Relaxed structures: amorphous Al51Si49 oxynitride with 25% N

A learned potential made each cell by melting and quenching, and set its density. DFT then relaxed only the atoms.

A cell of the glass (Al16N12O36Si15), relaxed in r2SCAN:
79
Lattice="9.8799 0 0 0 9.8799 0 0 0 9.8799" pbc="T T T"
Al 7.156 3.476 0.001
Al 7.372 6.602 0.034
O 4.173 7.99 0.275
Si 2.924 6.951 0.452
O 7.691 1.787 0.646
O 9.351 9.133 0.575
N 2.926 0.489 0.723
O 9.155 6.394 0.69
Al 0.418 7.776 0.783
Al 3.735 4.058 0.871
N 5.513 3.235 0.958
O 5.612 0.288 1.108
O 2.366 3.055 1.149
Si 9.384 4.816 1.139
Si 4.217 9.366 1.164
O 6.397 6.433 1.447
Si 6.245 1.728 1.529
O 7.896 4.259 1.497
N 1.916 7.396 1.833
Si 2.305 1.621 1.851
Al 6.001 4.852 2.035
O 4.08 5.033 2.296
O 0.776 1.291 2.383
O 0.377 4.852 2.509
O 4.101 8.729 2.727
O 3.331 1.614 3.139
O 6.605 1.766 3.077
Si 2.607 8.098 3.203
O 9.053 9.24 3.519
Si 0.386 0.402 3.715
N 5.942 4.503 3.933
Al 4.177 5.082 3.997
Si 9.641 5.146 3.984
O 8.565 6.423 3.969
N 1.872 9.434 4.072
Al 6.936 2.939 4.286
N 3.381 6.935 4.345
O 6.408 7.442 4.324
Al 8.08 8.133 4.356
Si 3.115 0.799 4.549
N 8.65 3.925 4.579
Al 4.847 8.157 4.633
Al 7.075 5.675 4.67
O 0.058 1.453 4.907
O 0.889 5.806 4.936
N 4.398 9.807 5.184
O 3.116 4.672 5.445
Si 2.354 6.142 5.482
O 2.785 1.936 5.626
Si 9.069 2.62 5.668
N 7.425 2.073 5.834
O 7.961 8.363 6.113
O 6.818 5.682 6.414
Al 3.324 3.199 6.657
O 5.097 7.991 6.68
O 2.289 6.895 6.882
Si 4.449 9.544 6.866
O 9.858 3.182 6.952
Al 6.685 7.336 7.025
O 4.86 3.747 7.072
Si 7.017 1.42 7.348
O 0.316 8.572 7.439
O 5.523 0.703 7.531
Al 6.359 4.346 7.524
Si 8.585 8.777 7.653
N 2.939 9.502 7.729
Si 1.844 8.197 7.752
N 8.237 0.488 8.028
O 2.48 2.73 8.177
O 7.038 2.827 8.23
Al 0.721 3.022 8.504
N 7.618 7.685 8.502
Al 2.376 1.001 8.908
O 6.893 5.076 9.049
O 0.642 1.408 9.222
O 1.693 7.539 9.285
Al 8.939 0.734 9.733
O 9.859 4.035 9.71
O 3.243 5.479 9.804

A cell of the glass (Al16N12O36Si15), relaxed in r2SCAN:
79
Lattice="9.8799 0 0 0 9.8799 0 0 0 9.8799" pbc="T T T"
O 1.16 7.277 0.034
Si 2.84 1.167 0.065
O 9.249 0.447 0.194
O 9.728 3.061 0.194
O 2.074 9.636 0.394
Si 7.85 9.471 0.507
Al 5.752 1.758 0.681
N 9.277 5.443 1.039
O 3.863 6.843 1.157
O 8.17 8.058 1.243
O 2.703 2.297 1.261
O 6.81 0.439 1.634
Si 9.489 3.829 1.585
Si 8.408 6.598 1.982
O 5.491 2.889 2.132
O 6.953 5.956 2.344
O 8.092 3.431 2.412
Al 6.587 4.3 2.66
Si 3.584 7.249 2.68
Si 2.134 2.444 2.792
N 0.583 3.073 2.812
O 1.994 7.592 3.111
N 4.453 8.717 3.061
Al 5.995 9.657 3.074
O 9.222 6.93 3.36
N 2.403 0.941 3.509
O 4.033 6.079 3.71
Al 4.872 2.758 3.796
O 3.218 3.423 3.765
Al 9.011 3.022 3.996
Si 0.819 6.847 4.006
Si 3.636 9.827 4.014
O 9.87 9.445 4.096
O 1.306 5.344 4.186
O 7.166 8.959 4.17
O 5.954 4.044 4.383
N 5.036 0.998 4.465
O 8.235 1.526 4.515
Al 2.932 5.078 4.6
Si 8.494 9.858 4.746
Al 1.361 0.285 4.814
O 8.579 4.351 4.953
O 2.819 9.094 5.324
O 0.771 7.429 5.602
Al 7.097 4.77 5.651
Al 6.715 8.263 5.791
O 1.089 1.448 6.05
O 6.819 6.582 6.092
Si 5.147 0.972 6.251
O 2.948 6.02 6.302
N 8.318 9.16 6.345
Al 2.508 7.822 6.623
O 5.428 9.214 6.617
O 2.533 3.579 6.699
O 3.668 1.331 6.798
N 6.425 1.733 6.981
Al 9.56 7.894 6.951
Si 2.197 2.008 7.074
N 7.052 4.453 7.46
Al 7.648 0.469 7.599
Si 2.514 4.967 7.568
O 1.127 8.62 7.709
Al 7.064 6.197 7.929
O 8.695 1.92 8.016
Si 7.08 2.92 8.027
O 1.038 5.23 8.101
O 8.762 6.829 8.149
N 3.446 8.059 8.39
N 1.659 1.696 8.675
O 3.632 5.052 8.701
Al 5.132 9.07 8.717
O 5.814 7.011 8.836
N 6.955 9.466 8.996
Si 9.859 1.73 9.215
Si 1.958 8.434 9.201
Al 0.109 6.051 9.324
Al 4.19 6.558 9.358
O 6.74 2.772 9.585
N 4.465 0.793 9.66

A cell of the glass (Al16N12O36Si15), relaxed in r2SCAN:
79
Lattice="9.8799 0 0 0 9.8799 0 0 0 9.8799" pbc="T T T"
Al 7.119 7.756 0.047
N 5.91 3.572 0.253
O 1.762 3.772 0.464
O 0.255 8.882 0.463
N 3.931 6.126 0.557
N 7.042 1.42 0.872
O 6.774 6.204 0.938
Al 1.308 5.36 1.033
O 1.33 1.288 1.302
O 4.347 0.101 1.429
O 9.627 5.885 1.442
O 7.327 8.593 1.543
Si 6.557 2.871 1.667
Si 0.858 9.685 1.723
Al 8.057 5.626 2.059
O 7.849 3.865 2.203
Al 7.65 0.353 2.33
Si 3.906 6.239 2.317
O 2.102 8.868 2.345
O 2.246 5.882 2.663
Si 3.692 9.212 2.673
O 9.506 9.838 2.775
N 4.507 7.721 2.877
Al 6.38 7.902 2.943
O 5.671 2.518 3.003
O 4.82 5.134 3.037
Al 8.994 3.326 3.604
N 7.338 6.451 3.712
O 6.726 9.411 3.711
N 8.045 1.777 3.769
O 3.653 0.169 4.082
N 9.565 4.939 4.15
O 0.627 2.445 4.211
Al 1.288 5.766 4.244
Al 9.569 0.867 4.386
Si 6.536 2.345 4.408
Al 5.889 5.319 4.425
Si 8.677 6.202 4.797
O 6.724 3.879 4.929
O 0.225 7.212 4.977
O 1.242 0.043 5.139
Si 2.837 0.534 5.419
Al 6.848 9.67 5.466
O 6.05 1.348 5.557
O 2.162 4.871 5.563
O 8.684 9.653 5.612
Al 1.411 3.107 5.69
O 4.96 5.874 5.85
Al 0.229 8.716 6.021
N 2.94 2.088 6.075
O 8.14 6.154 6.327
O 6.169 8.354 6.303
Al 3.589 5.11 6.656
O 3.186 9.476 6.743
O 0.039 2.958 6.781
Al 5.391 7.181 7.213
Si 3.639 2.19 7.733
O 3.757 3.828 7.817
O 3.649 6.621 7.776
N 0.855 8.689 7.75
Si 8 5.956 7.928
O 7.501 2.364 8.067
Si 8.979 3.038 8.082
Si 2.23 9.65 8.076
O 6.336 5.915 8.227
O 8.741 4.628 8.411
N 2.289 1.408 8.647
N 4.967 1.384 8.566
N 8.543 7.292 8.82
Si 0.208 7.868 9.096
O 5.672 8.315 9.078
O 3.113 8.73 9.225
Si 6.372 2.14 9.257
O 9.723 2.357 9.341
Si 3.126 7.037 9.278
O 1.489 6.69 9.505
Al 4.745 9.749 9.634
Si 1.365 2.264 9.876
Al 5.569 5.286 9.862

A cell of the glass (Al16N12O36Si15), relaxed in r2SCAN:
79
Lattice="9.8799 0 0 0 9.8799 0 0 0 9.8799" pbc="T T T"
O 3.109 0.619 0.078
O 7.69 7.893 0.092
Al 5.26 6.273 0.644
Si 2.154 5.153 0.804
O 6.71 5.235 0.817
Si 0.5 2.547 0.921
O 1.795 3.579 0.915
O 3.701 5.504 0.932
Si 7.479 3.832 1.036
N 1.828 8.21 1.016
O 8.054 0.552 1.178
Si 2.259 0.062 1.297
Al 7.008 8.847 1.4
O 5.47 7.835 1.474
N 0.886 1.023 1.709
O 6.413 2.798 1.722
N 9.113 3.612 1.663
O 1.389 5.872 2.195
Al 9.298 0.07 2.362
O 5.867 0.239 2.448
Si 1.943 7.488 2.594
O 8.258 8.435 2.586
O 3.216 9.64 2.565
Si 5.858 1.803 2.839
Al 4.668 8.731 2.792
Al 0.327 4.471 3.024
O 4.409 2.383 3.361
O 3.378 7.194 3.366
N 0.789 8.341 3.553
Al 9.035 7.381 3.7
O 1.481 3.507 3.816
O 9.313 5.606 4.068
O 5.618 8.086 4.129
O 9.219 0.589 4.159
O 6.745 2.251 4.222
O 5.49 5.115 4.209
Al 2.732 2.488 4.425
Al 4.677 6.597 4.511
Al 5.225 3.481 4.619
Si 0.844 9.746 4.595
O 2.037 0.897 4.704
O 8.059 7.35 5.152
Al 8.016 1.413 5.336
N 3.858 3.189 5.744
Al 6.544 8.153 5.656
O 6.87 0.015 5.844
Al 8.84 5.9 5.851
O 0.583 9.053 6.037
N 4.98 7.092 6.32
O 9.326 1.898 6.478
O 6.782 2.221 6.792
O 0.389 6.058 6.772
O 7.675 5.077 6.92
Si 3.909 3.946 7.238
Si 6.353 0.694 7.287
N 3.044 5.451 7.348
O 1.138 3.651 7.45
Al 6.211 6.214 7.499
O 7.334 7.643 7.45
Si 1.239 9.139 7.482
O 4.814 0.494 7.609
O 1.731 0.908 7.591
O 5.464 4.5 7.648
Si 3.8 6.983 7.604
Si 0.504 2.181 7.667
Al 6.996 3.655 7.732
Si 1.393 5.244 7.714
N 2.496 8.083 8.033
N 7.505 0.212 8.402
Al 3.436 1.226 8.406
O 3.593 2.93 8.443
Si 8.166 8.517 8.595
N 0.065 8.553 8.608
O 5.007 6.789 8.804
N 9.857 2.072 9.244
O 7.426 3.095 9.359
N 1.272 5.87 9.366
Si 1.343 7.599 9.371
Al 8.199 1.408 9.537

A cell of the glass (Al16N12O36Si15), relaxed in r2SCAN:
79
Lattice="9.8799 0 0 0 9.8799 0 0 0 9.8799" pbc="T T T"
O 7.741 0.631 0.02
O 1.252 9.591 0.257
N 6.721 5.45 0.362
Al 6.597 7.246 0.511
Al 2.123 8.006 0.606
O 4.458 3.294 0.696
O 8.209 7.775 0.711
O 1.076 6.573 0.918
N 7.019 2.863 1.241
Al 0.108 3.878 1.176
Si 8.02 1.478 1.343
O 9.619 2.113 1.449
O 1.94 4.043 1.405
Al 1.127 0.978 1.534
O 2.725 1.551 1.585
Si 7.152 4.574 1.701
Al 9.317 6.933 1.671
Si 3.278 3.027 1.797
O 5.491 7.708 1.782
N 8.825 5.038 2.181
Al 2.005 5.745 2.276
N 2.772 7.929 2.387
O 3.81 5.634 2.543
O 7.964 0.499 2.587
Si 4.283 7.237 2.661
O 0.892 0.264 3.12
O 6.31 4.69 3.133
O 0.043 7.612 3.137
N 3.655 3.211 3.507
Al 1.474 8.425 3.57
N 1.138 5.037 3.751
Si 9.351 4.966 3.879
Al 4.589 4.908 4.106
Al 7.403 0.417 4.182
O 6.36 1.833 4.273
O 4.759 6.948 4.268
Al 6.923 3.527 4.381
N 8.696 3.46 4.443
Al 2.147 3.778 4.552
O 6.296 9.043 4.621
Si 0.928 0.706 4.709
Al 4.736 2.3 4.768
O 8.527 5.997 4.831
N 1.23 2.299 5.145
N 1.96 9.307 5.18
N 9.058 0.722 5.318
O 5.496 3.879 5.318
Si 5.525 7.912 5.422
Si 9.451 2.51 5.591
O 3.221 4.843 5.557
O 4.162 1.14 5.969
O 6.502 6.905 6.182
Si 8.107 6.631 6.252
O 8.901 8.044 6.341
Si 3.176 9.622 6.319
N 4.341 8.385 6.598
Si 8.771 9.592 6.758
O 9.288 2.957 7.095
O 7.288 0.049 7.25
Si 3.281 4.758 7.227
O 8.3 5.71 7.522
O 3.888 3.345 7.676
O 1.739 4.735 7.7
N 2.731 0.384 7.818
Al 4.017 1.679 7.798
O 4.244 5.963 7.788
O 0.049 9.877 7.827
Si 4.386 7.552 8.143
Al 0.571 3.567 8.23
O 6.575 3.435 8.516
Si 1.3 0.567 8.643
Al 6.571 0 8.813
Al 7.709 4.742 8.822
O 5.817 8.14 8.921
O 5.305 1.318 9.04
O 1.179 2.114 9.073
O 3.233 7.84 9.207
O 9.364 4.215 9.466
Si 5.838 2.821 9.798

A cell of the glass (Al16N12O38Si16), relaxed in r2SCAN:
82
Lattice="10.0194 0 0 0 10.0194 0 0 0 10.0194" pbc="T T T"
N 2.875 3.316 0.121
N 0.192 2.911 0.185
Al 8.33 0.142 0.262
Si 6.17 2.431 0.529
O 2.081 8.526 0.514
N 7.639 1.714 0.646
O 6.721 6.53 0.581
Si 8.4 6.443 0.719
O 1.573 5.79 0.835
Al 0.994 9.91 0.969
Si 1.627 2.721 1.123
Al 8.603 3.172 1.139
O 6.498 3.95 1.07
O 4.047 5.948 1.077
O 4.776 1.905 1.35
O 8.93 5.009 1.264
Al 2.635 7.065 1.401
N 1.966 1.189 1.73
Al 5.612 5.333 1.672
O 9.366 9.649 1.727
O 8.704 7.309 2.038
Al 0.526 5.077 2.065
O 1.594 3.724 2.491
Al 3.618 1.157 2.579
O 4.408 9.641 2.643
O 9.067 3.113 2.832
Si 8.581 8.719 2.87
O 2.172 7.511 2.98
O 7.062 9.237 3.002
O 5.629 5.164 3.433
O 6.615 2.612 3.736
Si 5.545 9.235 3.7
O 0.415 5.717 3.829
N 3.596 2.198 4.094
Si 8.171 2.626 4.067
Al 2.434 3.579 4.142
Si 1.873 6.543 4.201
O 5.245 7.742 4.156
O 9.336 8.568 4.244
N 2.981 5.346 4.53
Al 4.671 6.206 4.631
O 8.917 1.392 4.812
Al 6.247 4.036 4.793
O 5.502 0.327 4.915
O 0.887 3.213 5.192
Al 9.826 4.749 5.223
Si 4.572 1.612 5.336
N 8.162 3.914 5.283
O 1.577 7.559 5.469
Al 0.188 8.782 5.699
Si 0.079 1.822 5.86
O 5.743 5.457 5.907
N 0.994 0.403 5.998
O 5.397 2.902 6.05
O 4.087 7.134 6.543
O 3.68 1.078 6.599
N 9.557 5.245 6.978
Al 2.46 7.418 7.002
Si 2.259 0.573 7.115
Si 8.473 3.907 7.068
O 9.719 7.99 7.164
Si 5.157 6.161 7.307
N 9.353 2.407 7.36
O 2.526 9.049 7.741
Al 5.501 3.568 7.785
O 7.175 4.096 7.943
Si 9.969 6.586 7.929
O 6.357 7.057 7.98
O 1.694 1.718 8.124
O 1.61 6.475 8.192
N 4.414 5.025 8.282
Si 0.219 1.952 8.79
N 5.373 2.355 9.059
O 9.131 6.714 9.349
Si 6.243 7.746 9.435
Al 3.31 9.021 9.368
O 9.948 0.395 9.462
O 3.432 0.632 9.49
O 4.699 8.087 9.648
Al 3.171 5.028 9.681
O 7.306 8.888 9.731
Si 3.942 2.067 9.851
